Relaxed point defects in MgCd3Te4 (I-42m)

Each is one defect in a periodic cell, named by the atoms that it adds and removes. Nearby atoms may have rearranged, and its site needn't be the most stable one. Unless it was free, the lattice is the bulk crystal's, which may come from another functional.

One interstitial Mg atom (Cd48Mg17Te64, charge +2), relaxed in r2SCAN+rVV10:
129
Lattice="12.9927 12.9927 0 -12.9927 12.9927 0 0 12.9927 12.9956" pbc="T T T"
Mg 0.002 0.023 0.006
Cd 3.213 3.25 0.002
Cd -3.244 3.264 0.002
Mg -6.482 6.492 0.003
Mg -0.008 6.494 0
Mg 6.34 6.495 0.004
Cd -9.703 9.748 0.004
Cd -3.245 9.734 0
Cd 9.747 9.91 0.002
Mg -6.491 12.965 0.007
Cd 3.291 16.24 -0.001
Mg -3.242 19.49 0.002
Mg 0.165 19.485 0.006
Te 1.598 4.896 1.608
Te -1.596 8.102 1.602
Te 4.865 8.128 1.629
Te -4.882 11.381 1.606
Te 1.61 11.398 1.615
Te 8.082 11.417 1.642
Te -8.102 14.595 1.58
Te -1.568 14.575 1.635
Te 4.904 14.593 1.613
Te 11.395 14.607 1.602
Te -4.893 17.891 1.601
Te 1.648 17.861 1.633
Te 8.108 17.887 1.608
Te -1.589 21.087 1.598
Te 4.912 21.093 1.605
Te 1.621 24.388 1.585
Cd 0 3.255 3.248
Cd -3.242 6.504 3.235
Cd 3.211 6.507 3.249
Cd -0.004 9.749 3.237
Cd -6.488 9.75 3.248
Cd -3.247 12.964 3.25
Cd 6.505 16.253 3.242
Cd 6.47 9.771 3.266
Cd -9.737 13 3.263
Cd 3.254 13.002 3.251
Cd 9.755 13.039 3.254
Cd 0.032 16.234 3.267
Cd 3.297 19.494 3.253
Cd -6.61 16.136 3.367
Cd -3.244 19.499 3.407
Cd 0.121 22.863 3.372
Te 1.639 8.156 4.893
Te -1.631 11.352 4.894
Te 4.842 11.36 4.906
Te -4.824 14.632 4.895
Te 1.655 14.631 4.902
Te 8.131 14.64 4.894
Te -1.619 17.819 4.916
Te 4.859 17.834 4.902
Te 11.345 17.847 4.884
Te -8.15 17.881 4.903
Te 1.654 21.101 4.898
Te 8.148 21.134 4.881
Te -4.882 21.163 4.914
Te -1.673 24.349 4.906
Te 4.857 24.339 4.894
Te 1.644 27.634 4.891
Cd -0.001 6.497 6.461
Mg -3.241 9.742 6.466
Cd -6.502 12.997 6.497
Cd 0.005 12.997 6.5
Cd 6.499 12.997 6.5
Mg -3.246 16.24 6.528
Mg 3.253 16.237 6.503
Mg 9.751 16.239 6.469
Cd -6.491 19.491 6.537
Cd -0.001 19.494 6.533
Cd 6.506 19.495 6.465
Mg -9.742 22.736 6.499
Mg -3.245 22.732 6.531
Mg 3.256 22.736 6.499
Cd 0.016 25.986 6.499
Mg 3.253 29.225 6.501
Te 1.661 11.36 8.095
Te -1.625 14.643 8.104
Te 4.852 14.63 8.101
Te -4.841 17.849 8.112
Te 1.649 17.837 8.1
Te 8.126 17.82 8.083
Te -8.131 21.15 8.107
Te -1.641 21.133 8.118
Te 4.858 21.106 8.104
Te 11.387 21.165 8.085
Te -4.856 24.341 8.102
Te 1.652 24.338 8.102
Te 8.185 24.357 8.092
Te -1.664 27.621 8.1
Te 4.864 27.634 8.11
Te 1.661 30.873 8.096
Cd 9.752 19.498 9.59
Cd 6.396 22.868 9.627
Cd 0.125 29.122 9.628
Cd 0.037 9.768 9.735
Cd -3.244 13.042 9.748
Cd 3.251 13.001 9.75
Cd 6.476 16.235 9.734
Cd 3.215 19.497 9.747
Cd 0.003 22.744 9.748
Cd -3.241 25.954 9.747
Cd 3.254 25.989 9.735
Cd -6.485 16.25 9.75
Cd 0.002 16.255 9.756
Cd -9.701 19.498 9.75
Cd -3.246 19.496 9.763
Cd -6.484 22.742 9.76
Te 1.6 14.593 11.386
Te -1.603 17.887 11.39
Te 4.86 17.864 11.368
Te -4.894 21.092 11.396
Te 1.592 21.093 11.393
Te 8.095 21.086 11.403
Te -8.097 24.39 11.385
Te -1.604 24.373 11.392
Te 4.888 24.387 11.415
Te 11.417 24.407 11.359
Te -4.917 27.565 11.364
Te 1.617 27.583 11.417
Te 8.104 27.601 11.397
Te -1.591 30.884 11.397
Te 4.906 30.879 11.39
Te 1.638 34.109 11.372
Cd 3.213 22.743 12.993
Mg 0.003 25.957 12.992
Mg 6.503 26.01 12.994
Cd -3.24 29.073 12.994

One interstitial Cd atom (Cd49Mg16Te64, charge +2), relaxed in r2SCAN+rVV10:
129
Lattice="12.9927 12.9927 0 -12.9927 12.9927 0 0 12.9927 12.9956" pbc="T T T"
Mg -0.004 0.03 0.012
Cd -3.244 3.272 0.009
Cd 3.217 3.255 0.005
Mg -6.485 6.499 0.01
Mg -0.007 6.498 0.005
Cd -9.709 9.748 0.009
Cd -3.245 9.739 0.005
Cd 3.221 9.739 0.006
Cd 9.757 9.901 0.018
Mg -6.49 12.969 0.012
Mg 0.004 12.964 0.004
Mg 6.51 13.024 0.011
Cd 3.289 16.254 0.01
Cd -3.234 19.515 0.02
Mg 0.139 19.492 0.015
Te 1.601 4.898 1.61
Te -1.595 8.107 1.606
Te 4.882 8.117 1.621
Te -4.883 11.385 1.612
Te 1.617 11.396 1.617
Te 8.085 11.415 1.648
Te -8.098 14.601 1.586
Te -1.567 14.578 1.636
Te 4.904 14.601 1.619
Te 11.393 14.615 1.611
Te -4.92 17.852 1.631
Te 1.638 17.87 1.637
Te 8.106 17.894 1.615
Te 4.91 21.1 1.613
Te 1.628 24.404 1.588
Te -1.549 21.13 1.653
Cd -3.243 6.511 3.24
Cd 3.217 6.516 3.243
Cd -0.001 9.754 3.241
Cd 6.502 16.263 3.25
Cd 0 3.264 3.254
Cd -6.489 9.757 3.255
Cd 6.47 9.765 3.265
Cd -9.733 13.012 3.27
Cd -3.242 12.968 3.25
Cd 3.257 13.004 3.255
Cd 9.746 13.049 3.256
Cd 0.034 16.232 3.27
Cd 3.289 19.5 3.254
Cd -6.636 16.118 3.415
Cd -3.245 19.487 3.402
Cd 0.16 22.925 3.432
Te 1.643 8.159 4.893
Te -1.63 11.355 4.898
Te 4.844 11.357 4.904
Te -4.813 14.631 4.91
Te 1.656 14.631 4.905
Te 8.128 14.649 4.902
Te -1.616 17.817 4.92
Te 4.852 17.844 4.906
Te -8.159 17.896 4.92
Te 11.345 17.854 4.888
Te 1.661 21.107 4.916
Te 8.146 21.14 4.887
Te -4.878 21.159 4.911
Te 4.857 24.348 4.902
Te -1.684 24.373 4.927
Te 1.644 27.641 4.899
Cd -0.005 6.51 6.463
Mg -3.238 9.744 6.471
Cd -6.501 13.004 6.504
Cd 0.007 12.999 6.505
Cd 6.497 12.995 6.499
Mg -3.24 16.245 6.541
Mg 3.251 16.24 6.505
Mg 9.747 16.25 6.475
Cd -6.486 19.502 6.547
Cd -0.004 19.495 6.538
Cd 6.506 19.499 6.47
Mg -9.742 22.741 6.503
Mg -3.249 22.729 6.535
Mg 3.258 22.747 6.512
Cd 0.015 26.004 6.515
Mg 3.252 29.232 6.511
Te 1.661 11.361 8.101
Te -1.622 14.643 8.115
Te 4.849 14.628 8.1
Te 1.65 17.841 8.104
Te 8.122 17.826 8.09
Te -4.839 17.854 8.12
Te -1.64 21.136 8.123
Te 4.855 21.109 8.108
Te -8.13 21.158 8.115
Te 11.384 21.169 8.094
Te -4.857 24.343 8.105
Te 1.651 24.349 8.113
Te 8.191 24.368 8.093
Te -1.67 27.632 8.109
Te 4.865 27.64 8.117
Te 1.667 30.892 8.095
Cd 9.741 19.509 9.606
Cd 6.358 22.919 9.603
Cd 0.155 29.111 9.608
Cd 6.475 16.231 9.73
Cd -12.957 22.764 9.741
Cd 3.251 26.002 9.745
Cd -3.24 13.045 9.762
Cd 3.25 13.003 9.755
Cd -6.484 16.257 9.759
Cd 0.005 16.26 9.764
Cd -9.702 19.512 9.764
Cd -3.245 19.501 9.77
Cd 3.217 19.497 9.754
Cd -6.486 22.75 9.769
Cd 0.003 22.747 9.755
Cd -3.243 25.955 9.752
Te 1.601 14.595 11.394
Te -1.602 17.891 11.396
Te 4.865 17.862 11.367
Te -4.894 21.097 11.401
Te 1.594 21.095 11.397
Te 8.064 21.129 11.378
Te -8.101 24.394 11.394
Te -1.604 24.377 11.397
Te 4.879 24.403 11.432
Te 11.416 24.406 11.369
Te -4.919 27.567 11.365
Te 1.617 27.591 11.43
Te 8.105 27.606 11.405
Te -1.567 30.862 11.369
Te 4.905 30.887 11.396
Te 1.628 34.111 11.384
Mg 6.369 19.475 12.991
Cd -3.238 29.079 12.99

One Mg vacancy (Cd48Mg15Te64, charge -2), relaxed in r2SCAN+rVV10:
127
Lattice="12.9927 12.9927 0 -12.9927 12.9927 0 0 12.9927 12.9956" pbc="T T T"
Mg 0.002 6.445 0
Cd -3.254 9.733 0.003
Cd 3.255 9.733 -0.001
Mg -6.538 12.982 0
Mg 0.001 12.982 0.003
Mg 6.539 12.984 0.005
Cd 3.256 16.244 0.006
Mg 0 19.516 0.005
Mg 6.496 19.482 0.009
Cd 9.842 16.143 0.108
Cd 3.151 22.832 0.107
Te 11.574 14.427 1.426
Te 1.447 24.555 1.445
Te 1.608 4.851 1.6
Te -1.594 8.087 1.601
Te 4.902 8.095 1.614
Te -4.895 11.388 1.605
Te 1.61 11.383 1.615
Te 8.144 11.392 1.608
Te -8.132 14.584 1.602
Te -1.6 14.593 1.608
Te 4.905 14.589 1.605
Te -4.89 17.882 1.619
Te 1.606 17.886 1.611
Te 8.118 17.871 1.592
Te -1.595 21.123 1.601
Te 4.884 21.103 1.588
Cd 0.101 22.84 3.149
Cd 3.228 6.469 3.225
Cd 6.525 9.773 3.23
Cd 9.856 13.104 3.15
Cd -6.525 16.216 3.228
Cd 12.891 16.152 3.152
Cd -3.222 19.517 3.231
Cd 6.483 22.733 3.25
Cd 3.164 25.878 3.166
Cd -0.005 9.739 3.26
Cd -3.252 12.989 3.26
Cd 3.257 13 3.264
Cd 0.003 16.247 3.263
Cd 6.516 16.247 3.253
Cd 3.254 19.51 3.253
Cd 9.746 19.475 3.251
Te 1.645 27.628 4.849
Te 1.651 8.133 4.893
Te -1.644 11.347 4.908
Te 4.85 11.335 4.902
Te -4.854 14.641 4.897
Te 1.635 14.626 4.908
Te 8.156 14.618 4.874
Te -8.145 17.837 4.895
Te -1.656 17.84 4.902
Te 4.847 17.837 4.894
Te 11.363 17.828 4.882
Te -4.853 21.13 4.892
Te 1.627 21.147 4.876
Te 8.144 21.131 4.892
Te -1.647 24.336 4.855
Te 4.844 24.345 4.89
Cd 0.004 25.984 6.438
Mg 3.227 9.754 6.526
Cd 6.498 13.003 6.498
Mg -3.227 16.211 6.529
Mg 3.25 16.235 6.515
Mg 9.745 16.234 6.482
Cd -6.497 19.484 6.499
Cd 0.011 19.49 6.497
Cd 6.497 19.485 6.498
Cd 12.983 19.49 6.502
Mg -3.228 22.749 6.474
Mg 3.25 22.725 6.485
Mg 9.746 22.727 6.518
Cd 6.502 25.973 6.505
Mg 3.229 29.204 6.473
Cd -0.002 12.987 6.561
Te 1.646 11.339 8.147
Te 4.838 14.617 8.122
Te -4.846 17.838 8.104
Te 1.635 17.83 8.116
Te 8.148 17.837 8.103
Te -8.138 21.129 8.108
Te -1.649 21.129 8.105
Te 4.856 21.132 8.11
Te 11.367 21.145 8.125
Te -4.849 24.329 8.099
Te 1.645 24.341 8.09
Te 8.162 24.35 8.12
Te -1.634 27.62 8.092
Te 4.857 27.635 8.105
Te 1.657 30.833 8.099
Te -1.64 14.634 8.152
Cd 6.482 16.244 9.744
Cd 3.254 19.473 9.747
Cd 9.742 19.507 9.747
Cd 0.008 22.733 9.739
Cd 6.518 22.737 9.75
Cd -3.253 25.992 9.737
Cd 3.256 25.981 9.74
Cd -0.001 29.24 9.738
Cd 3.141 13.101 9.845
Cd 0.111 16.15 9.845
Cd -3.225 19.464 9.771
Cd -6.524 22.766 9.771
Cd 6.527 29.213 9.771
Cd 3.224 32.511 9.771
Cd 12.892 22.836 9.854
Cd 9.843 25.886 9.85
Te -1.603 17.845 11.393
Te 4.878 17.865 11.407
Te -4.899 21.088 11.384
Te 1.599 21.08 11.395
Te 8.108 21.097 11.411
Te -8.145 24.383 11.393
Te -1.607 24.375 11.386
Te 4.899 24.38 11.395
Te -4.904 27.579 11.394
Te 1.602 27.584 11.392
Te 8.133 27.582 11.4
Te -1.604 30.878 11.392
Te 4.892 30.876 11.382
Te 1.596 34.115 11.403
Te 1.421 14.422 11.571
Te 11.549 24.545 11.567
Cd 3.156 16.136 12.888
Cd 9.835 22.825 12.895
Cd -3.257 29.235 12.993
Mg -6.496 32.471 12.993

One Cd vacancy (Cd47Mg16Te64, charge -2), relaxed in r2SCAN+rVV10:
127
Lattice="12.9927 12.9927 0 -12.9927 12.9927 0 0 12.9927 12.9956" pbc="T T T"
Mg 6.479 6.495 0.002
Cd -3.227 9.716 0.026
Cd 3.252 9.73 0.005
Cd 9.742 9.763 0.003
Mg -6.524 13.005 0.019
Mg 6.511 12.986 0.003
Mg 6.515 19.465 0.019
Cd 3.222 22.765 0.022
Cd 3.144 3.371 0.107
Mg 0.088 6.412 0.088
Mg 12.905 13.079 0.092
Cd 9.839 16.136 0.105
Te -1.607 8.056 1.616
Te 4.878 8.081 1.625
Te -4.893 11.388 1.6
Te 1.598 11.376 1.615
Te 8.118 11.405 1.626
Te -8.14 14.598 1.594
Te -1.603 14.592 1.602
Te 4.904 14.597 1.612
Te -4.902 17.88 1.613
Te 1.609 17.886 1.605
Te 8.135 17.885 1.605
Te -1.595 21.098 1.606
Te 4.895 21.093 1.597
Te 1.607 24.422 1.619
Te 1.409 4.72 1.783
Te 11.571 14.773 1.77
Cd 3.128 6.406 3.14
Cd 9.864 13.09 3.14
Cd 6.494 9.75 3.238
Cd 3.253 12.987 3.247
Cd -6.556 16.24 3.243
Cd -0.002 16.245 3.249
Cd -3.254 19.501 3.244
Cd 0 9.693 3.255
Cd -3.256 12.991 3.256
Cd 6.548 16.247 3.251
Cd 3.259 19.498 3.256
Cd 6.497 22.74 3.26
Cd -0.006 22.792 3.251
Cd 9.841 19.374 3.362
Cd 3.156 26.103 3.359
Te 11.524 17.656 4.723
Te 1.477 27.815 4.729
Te 1.636 8.1 4.902
Te -1.647 11.337 4.892
Te 4.847 11.343 4.904
Te -4.867 14.643 4.885
Te 1.643 14.635 4.896
Te 8.182 14.631 4.881
Te -8.189 17.844 4.884
Te -1.652 17.844 4.898
Te 4.857 17.836 4.894
Te -4.859 21.132 4.898
Te 1.639 21.141 4.885
Te 8.157 21.117 4.873
Te -1.647 24.374 4.901
Te 4.834 24.353 4.877
Mg 9.833 16.321 6.411
Cd 12.869 19.394 6.401
Cd 0.113 26.083 6.392
Mg 3.168 29.138 6.417
Mg 3.225 9.715 6.481
Cd -0.009 12.987 6.506
Cd 6.523 13.015 6.474
Mg -3.258 16.231 6.505
Mg 3.254 16.239 6.51
Cd -6.529 19.465 6.473
Cd 0.006 19.496 6.505
Cd 6.516 19.491 6.496
Mg 3.252 22.746 6.497
Mg 9.74 22.717 6.502
Mg -3.231 22.752 6.481
Cd 6.481 25.981 6.495
Te 1.653 11.347 8.103
Te -1.637 14.645 8.118
Te 4.857 14.627 8.11
Te 1.644 17.839 8.115
Te 8.158 17.827 8.087
Te -4.852 17.853 8.103
Te -8.14 21.132 8.104
Te -1.647 21.135 8.108
Te 4.857 21.131 8.103
Te 11.363 21.124 8.099
Te -4.848 24.339 8.1
Te 8.147 24.343 8.103
Te 1.636 24.351 8.086
Te -1.636 27.623 8.067
Te 4.845 27.638 8.095
Te 1.641 30.835 8.06
Cd 6.497 16.257 9.749
Cd 9.739 19.495 9.733
Cd -6.497 22.742 9.747
Cd 0.013 22.746 9.747
Cd 6.498 22.743 9.749
Cd -3.231 26.013 9.722
Cd 3.246 25.985 9.732
Cd 0.003 29.236 9.695
Cd 6.5 29.229 9.75
Cd 3.222 32.462 9.716
Cd 3.221 13.021 9.775
Cd 0 16.25 9.804
Cd -3.229 19.476 9.774
Cd 3.253 19.496 9.762
Cd 12.984 22.746 9.752
Cd 9.742 25.994 9.766
Te 1.6 14.603 11.435
Te -1.611 17.886 11.43
Te 4.876 17.871 11.404
Te -4.899 21.09 11.396
Te 1.589 21.08 11.406
Te 8.097 21.09 11.398
Te -8.107 24.381 11.389
Te -1.617 24.377 11.388
Te 4.888 24.383 11.393
Te 11.399 24.398 11.406
Te -4.901 27.58 11.393
Te 1.594 27.588 11.385
Te 8.108 27.603 11.41
Te -1.603 30.869 11.376
Te 4.888 30.884 11.386
Te 1.607 34.084 11.389
Mg 0.002 25.971 12.991
Cd -3.257 29.239 12.989
Cd 3.255 29.226 12.99
Mg -0.005 32.48 12.987
